Crystal record: W4Nb5 (P-3m1)

W4Nb5 was built from Ta4Nb5 (P-3m1; itself a constructed crystal) by replacing Ta by W.

Method
Structure relaxed by r2SCAN in our DFT code. Relaxed separately: the hybrid HSE06 (our DFT code), PBEsol (our DFT code) and the machine-learned potential PET-MAD-S 1.6.

Computing times, on virtual CPUs of a shared AMD EPYC server
Method | k-points | One run
r2SCAN (our DFT code) | 8×8×4 | 37 s on 1 CPU
r2SCAN (VASP) | 8×8×4 | not given
PBEsol (our DFT code) | 8×8×4 | 18 s on 1 CPU
r2SCAN+SOC (our DFT code) | 8×8×4 | 63 s on 2 CPUs
N12-SX (VASP) | 8×8×4 | not given
HSE06 (our DFT code) | 8×8×4 | 49 s on 6 CPUs
PET-MAD-S 1.6 | n/a | under 1 s on 1 CPU
One run is the wall time to compute the 9-atom cell from scratch, at fixed geometry with those k-points, plus any analysis of its bands, orbitals and charges, which differs between methods. N12-SX (VASP) takes its exact exchange from every second k-point along each axis.

HSE06 tends to make a metal's bands too wide and its moments too large, so a GGA is often nearer to measurement. The density of states is a broadened average over interpolated bands, and can be 20% or more from the value at the Fermi level itself.

Structure
{"space_group": "P-3m1 (No. 164)", "abc_angstrom": [4.587, 4.587, 8.362], "angles": [90, 90, 120], "sites": [["Nb", "1a", 0, 0, 0], ["Nb", "2d", 0.3333, 0.6667, 0.439], ["Nb", "2d", 0.6667, 0.3333, 0.2181], ["W", "2c", 0, 0, 0.3369], ["W", "2d", 0.3333, 0.6667, 0.1116]]}

Stability
At 0 K, PBEsol finds no imaginary vibration at the zone centre.

Properties
Property | Method and value
Formation energy (eV/atom) | r2SCAN gives −0.042, HSE06 gives −0.042, PBEsol gives −0.052, PET-MAD-S 1.6 gives −0.024
Volume per atom (Å³) | r2SCAN gives 16.93, HSE06 gives 16.78, PBEsol gives 16.57, PET-MAD-S 1.6 gives 17.16
Bulk modulus (GPa) | PBEsol gives 240, PET-MAD-S 1.6 gives 158
Density of states at E_F (states/eV per atom) | r2SCAN gives 0.72, HSE06 gives 0.64, PBEsol gives 0.68
Shear modulus (GPa) | PBEsol gives 75, PET-MAD-S 1.6 gives 53
Debye temperature from elasticity (K) | PBEsol gives 312, PET-MAD-S 1.6 gives 264

It has no band gap in r2SCAN, and the states at the Fermi level are mainly Nb d and W d. It has none in N12-SX or HSE06 either.